Relaxed structures: I4/mmm MoSi2(110) on P21/m In6S7(001)

4 cells of MoSi2(110) on 2 of In6S7(001), with [001] along [010]; the film is strained by +0.9% and −0.6% in the plane and +0.1% along its normal. The learned potential PET-MAD placed the film on the substrate, for up to three pairs of terminations. DFT then relaxed up to 6 Å on each side of the interface, with the rest of the substrate held and the rest of the film rigid, and the same atoms of each slab alone.

The interface (48 In, 24 Mo, 56 S and 48 Si atoms), relaxed in r2SCAN+rVV10:
176
Lattice="7.7715 0 0 0 9.1297 0 0 0 60.48" pbc="T T F"
S 2.909 2.043 6.994
S 6.795 2.043 6.994
In 0.966 0.602 8.022
In 4.851 0.602 8.022
S 2.907 8.005 8.22
S 6.793 8.005 8.22
In 2.911 3.387 9.125
In 6.797 3.387 9.125
In 2.91 6.072 9.835
In 6.796 6.072 9.835
S 0.969 2.06 10.143
S 4.854 2.06 10.143
S 0.967 6.822 11.31
S 4.853 6.822 11.31
In 2.925 0.191 11.682
In 6.811 0.191 11.682
S 2.914 3.964 12.69
S 6.8 3.964 12.69
In 0.971 5.416 13.529
In 4.857 5.416 13.529
S 0.971 1.024 13.759
S 4.857 1.024 13.759
S 2.914 7.007 14.738
S 6.8 7.007 14.738
In 2.914 2.481 14.755
In 6.8 2.481 14.755
S 0.971 4.149 15.833
S 4.857 4.149 15.833
In 0.971 8.675 15.817
In 4.857 8.675 15.817
S 2.914 1.002 16.812
S 6.8 1.002 16.812
In 2.914 5.74 17.043
In 6.8 5.74 17.043
S 0.971 7.192 17.882
S 4.857 7.192 17.882
In 0.971 1.531 19.078
In 4.857 1.531 19.078
S 2.914 4.174 19.111
S 6.8 4.174 19.111
In 0.971 5.013 20.526
In 4.857 5.013 20.526
S 2.914 8.974 20.749
S 6.8 8.974 20.749
In 0.971 7.532 21.656
In 4.857 7.532 21.656
S 0.971 2.985 22.178
S 4.857 2.985 22.178
In 2.914 1.302 22.922
In 6.8 1.302 22.922
S 2.914 5.826 23.61
S 6.8 5.826 23.61
S 0.971 8.881 23.804
S 4.857 8.881 23.804
In 0.971 4.276 24.491
In 4.857 4.276 24.491
S 2.914 2.593 25.235
S 6.8 2.593 25.235
In 2.914 7.176 25.757
In 6.8 7.176 25.757
S 0.971 5.734 26.664
S 4.857 5.734 26.664
In 2.914 0.565 26.887
In 6.8 0.565 26.887
S 0.971 1.404 28.302
S 4.857 1.404 28.302
In 2.914 4.047 28.335
In 6.8 4.047 28.335
S 2.914 7.516 29.532
S 6.8 7.516 29.532
In 0.971 8.967 30.371
In 4.857 8.967 30.371
S 0.971 4.576 30.601
S 4.857 4.576 30.601
S 2.914 1.429 31.58
S 6.8 1.429 31.58
In 2.914 6.032 31.597
In 6.8 6.032 31.597
In 0.971 3.097 32.659
In 4.857 3.097 32.659
S 0.971 7.7 32.675
S 4.857 7.7 32.675
S 2.914 4.553 33.654
S 6.8 4.553 33.654
In 2.914 0.162 33.885
In 6.8 0.162 33.885
S 0.971 1.614 34.724
S 4.857 1.614 34.724
In 4.862 5.304 35.744
In 0.975 5.4 35.815
S 3.011 7.777 35.964
S 6.702 7.777 35.964
In 0.971 8.533 37.263
S 2.863 3.629 37.384
S 6.847 3.628 37.385
In 0.97 2.064 37.72
In 4.856 8.428 37.711
In 4.855 2.082 37.956
S 0.969 6.752 38.896
S 4.854 6.68 39.596
In 2.725 4.999 39.709
In 6.983 4.999 39.71
S 4.853 3.282 40.15
S 0.966 1.71 40.532
Si 3.587 0.123 42.297
Si 6.116 0.123 42.298
Si 2.305 2.44 42.267
Si 7.398 2.441 42.267
Mo 0.965 4.797 42.265
Mo 4.851 6.944 42.347
Si 2.234 7.04 42.321
Si 7.468 7.04 42.321
Mo 0.966 0.107 42.384
Mo 4.852 2.419 42.386
Si 3.559 4.747 42.397
Si 6.143 4.747 42.397
Si 2.255 0.101 44.537
Si 7.448 0.101 44.537
Mo 0.966 2.403 44.494
Si 2.238 4.694 44.544
Si 7.465 4.694 44.544
Si 3.569 6.964 44.542
Si 6.133 6.964 44.542
Mo 4.851 0.103 44.572
Si 3.572 2.386 44.565
Si 6.131 2.386 44.565
Mo 4.851 4.687 44.604
Mo 0.966 6.946 44.596
Mo 0.966 0.133 46.81
Si 3.566 0.116 46.818
Si 6.137 0.117 46.818
Si 2.245 2.401 46.816
Mo 4.851 2.396 46.82
Si 7.457 2.401 46.816
Mo 0.966 4.668 46.815
Si 3.567 4.684 46.824
Si 6.136 4.684 46.824
Si 2.251 6.966 46.821
Mo 4.851 6.967 46.828
Si 7.451 6.966 46.821
Si 2.245 0.12 49.079
Mo 4.851 0.117 49.078
Si 7.457 0.115 49.078
Mo 0.966 2.399 49.078
Si 3.571 2.398 49.078
Si 6.131 2.403 49.079
Si 2.245 4.685 49.079
Mo 4.851 4.682 49.078
Si 7.457 4.68 49.078
Mo 0.966 6.964 49.078
Si 3.571 6.963 49.078
Si 6.131 6.968 49.079
Mo 0.965 0.117 51.306
Si 3.566 0.118 51.345
Si 6.136 0.118 51.344
Si 2.251 2.4 51.344
Mo 4.851 2.399 51.306
Si 7.452 2.4 51.345
Mo 0.965 4.682 51.306
Si 3.566 4.683 51.345
Si 6.136 4.683 51.344
Si 2.251 6.965 51.344
Mo 4.851 6.964 51.306
Si 7.452 6.965 51.345
Mo 4.851 0.12 53.49
Mo 0.966 2.403 53.49
Mo 4.851 4.685 53.49
Mo 0.966 6.968 53.49
Si 2.233 0.118 53.57
Si 7.467 0.121 53.574
Si 3.581 2.403 53.574
Si 6.119 2.4 53.57
Si 2.233 4.683 53.57
Si 7.467 4.686 53.574
Si 3.581 6.968 53.574
Si 6.119 6.965 53.57

The strained slab of I4/mmm MoSi2(110) alone (24 Mo and 48 Si atoms), relaxed in r2SCAN+rVV10:
72
Lattice="7.7715 0 0 0 9.1297 0 0 0 25.6" pbc="T T F"
Si 3.62 0.138 7.141
Si 6.087 0.138 7.141
Si 2.201 2.42 7.141
Si 7.506 2.421 7.141
Si 3.62 4.703 7.141
Si 6.087 4.702 7.141
Si 2.202 6.985 7.141
Si 7.506 6.986 7.141
Mo 0.968 0.138 7.225
Mo 4.854 2.42 7.225
Mo 0.968 4.703 7.225
Mo 4.854 6.985 7.225
Si 2.245 0.138 9.381
Mo 4.854 0.138 9.427
Si 7.463 0.138 9.381
Mo 0.968 2.421 9.427
Si 3.577 2.421 9.381
Si 6.13 2.421 9.381
Si 2.245 4.703 9.381
Mo 4.854 4.703 9.427
Si 7.463 4.703 9.381
Mo 0.968 6.986 9.427
Si 3.577 6.985 9.381
Si 6.13 6.985 9.381
Mo 0.967 0.138 11.666
Si 3.564 0.138 11.663
Si 6.141 0.138 11.664
Si 2.255 2.421 11.664
Mo 4.853 2.421 11.666
Si 7.45 2.42 11.663
Mo 0.967 4.703 11.666
Si 3.564 4.703 11.663
Si 6.141 4.703 11.664
Si 2.255 6.986 11.664
Mo 4.853 6.985 11.666
Si 7.45 6.985 11.663
Si 2.246 0.141 13.923
Mo 4.852 0.138 13.922
Si 7.457 0.136 13.922
Mo 0.966 2.42 13.922
Si 3.571 2.419 13.922
Si 6.132 2.424 13.923
Si 2.246 4.706 13.923
Mo 4.852 4.703 13.922
Si 7.457 4.701 13.922
Mo 0.966 6.985 13.922
Si 3.571 6.984 13.922
Si 6.132 6.989 13.923
Mo 0.966 0.138 16.149
Mo 4.851 2.42 16.149
Mo 0.966 4.703 16.149
Mo 4.851 6.985 16.149
Si 3.566 0.139 16.189
Si 6.137 0.139 16.188
Si 2.251 2.421 16.188
Si 7.452 2.421 16.189
Si 3.566 4.704 16.189
Si 6.137 4.704 16.188
Si 2.251 6.986 16.188
Si 7.452 6.986 16.189
Mo 4.852 0.141 18.334
Mo 0.966 2.424 18.334
Mo 4.852 4.706 18.334
Mo 0.966 6.989 18.334
Si 2.234 0.139 18.414
Si 7.467 0.142 18.418
Si 3.581 2.424 18.418
Si 6.119 2.421 18.414
Si 2.234 4.704 18.414
Si 7.467 4.707 18.418
Si 3.581 6.989 18.418
Si 6.119 6.986 18.414
